Relaxed surfaces of ZrSi (I41/amd)

Miller indices refer to the conventional cell with roughly a = 3.8 Å, c = 19.9 Å. A slab's termination, or an adsorbate's site, needn't be the most stable one. Unless it was free, the lattice is the bulk crystal's, which may come from another functional.

A (112) slab (16 Si and 16 Zr atoms), relaxed in r2SCAN:
32
Lattice="5.318 0 0 0 10.3194 0 0 0 23.5917" pbc="T T F"
Si 4.61 0.993 7.428
Si 3.367 6.152 7.428
Zr 2 1.555 7.795
Zr 0.659 6.715 7.795
Si 1.993 4.27 8.118
Si 0.666 9.43 8.118
Zr 4.643 3.642 8.263
Zr 3.334 8.802 8.263
Si 1.97 0.209 10.091
Si 0.689 5.368 10.091
Zr 4.644 0.879 10.23
Zr 3.333 6.039 10.23
Zr 1.998 2.909 10.754
Zr 0.661 8.069 10.754
Si 4.65 3.539 10.956
Si 3.327 8.699 10.956
Si 3.327 4.725 12.636
Si 4.65 9.885 12.636
Zr 1.998 0.195 12.838
Zr 0.661 5.355 12.838
Zr 4.644 2.225 13.361
Zr 3.333 7.385 13.361
Si 1.97 2.896 13.501
Si 0.689 8.055 13.501
Zr 3.334 4.622 15.328
Zr 4.643 9.782 15.328
Si 0.666 3.994 15.474
Si 1.993 9.154 15.474
Zr 2 1.549 15.797
Zr 0.659 6.709 15.797
Si 4.61 2.112 16.164
Si 3.367 7.271 16.164

A (110) slab (16 Si and 16 Zr atoms), relaxed in r2SCAN:
32
Lattice="5.318 0 0 -2.659 9.9709 0 0 0 24.3064" pbc="T T F"
Si 3.379 5.791 7.427
Si 0.61 9.165 7.427
Zr 0.653 6.459 7.629
Zr -1.982 8.497 7.629
Si 4.671 0.82 8.586
Si 1.976 4.165 8.586
Zr 2.012 1.386 8.864
Zr -0.682 3.599 8.864
Si 0.684 5.744 10.193
Zr 3.331 6.434 10.173
Zr 0.657 8.523 10.173
Si -2.014 9.212 10.193
Zr 4.649 1.44 11.444
Zr 1.998 3.545 11.444
Si 1.995 0.788 11.488
Si -0.665 4.198 11.488
Si 3.324 5.773 12.818
Si 0.664 9.183 12.818
Zr 0.661 6.426 12.863
Zr -1.99 8.53 12.863
Si 4.673 0.759 14.113
Zr 2.002 1.448 14.134
Zr -0.672 3.537 14.134
Si 1.975 4.227 14.113
Zr 3.341 6.372 15.443
Zr 0.647 8.585 15.443
Si 0.683 5.805 15.721
Si -2.012 9.151 15.721
Zr 4.641 1.474 16.677
Zr 2.006 3.512 16.677
Si 2.049 0.806 16.879
Si -0.72 4.18 16.879
